Relaxed surfaces of ScGe (Cmcm)

Miller indices refer to the conventional cell with roughly a = 4.0 Å, b = 10.1 Å, c = 3.8 Å. A slab's termination, or an adsorbate's site, needn't be the most stable one. Unless it was free, the lattice is the bulk crystal's, which may come from another functional.

A (010) slab with N added as an adsorbate (Ge8NSc8), relaxed in RPBE with the first 8 atoms held:
17
Lattice="3.8187 4.0668 0 -3.8187 4.0668 0 0 0 22.7948" pbc="T T F"
Sc -2.864 4.067 6.346
Sc 0.955 4.067 6.346
Ge -0.955 2.033 6.526
Ge -0.955 6.1 6.526
Ge 0.955 2.033 8.505
Ge 0.955 6.1 8.505
Sc -0.955 4.067 8.983
Sc 2.864 4.067 8.983
Sc 1.011 2.052 11.332
Sc 1.011 6.082 11.332
Ge -0.948 4.067 11.762
Ge 2.949 4.067 11.778
Ge 0.92 4.067 13.485
Sc -0.718 1.717 14.18
Sc -0.718 6.416 14.18
Ge -2.282 4.067 14.394
N 3.549 4.067 15.103

A (010) slab with N added as an adsorbate (Ge8NSc8), relaxed in RPBE with the first 8 atoms held:
17
Lattice="3.8187 4.0668 0 -3.8187 4.0668 0 0 0 22.7948" pbc="T T F"
Sc -2.864 4.067 6.346
Sc 0.955 4.067 6.346
Ge -0.955 2.033 6.526
Ge -0.955 6.1 6.526
Ge 0.955 2.033 8.505
Ge 0.955 6.1 8.505
Sc -0.955 4.067 8.983
Sc 2.864 4.067 8.983
Sc 0.953 2.038 11.377
Sc 0.956 6.105 11.377
Ge -0.955 4.075 11.725
Ge 2.864 4.07 11.753
Ge -2.865 4.074 13.805
Ge 0.955 4.074 13.805
Sc -0.955 2.098 14.127
Sc -0.955 6.049 14.127
N -0.955 4.074 14.81
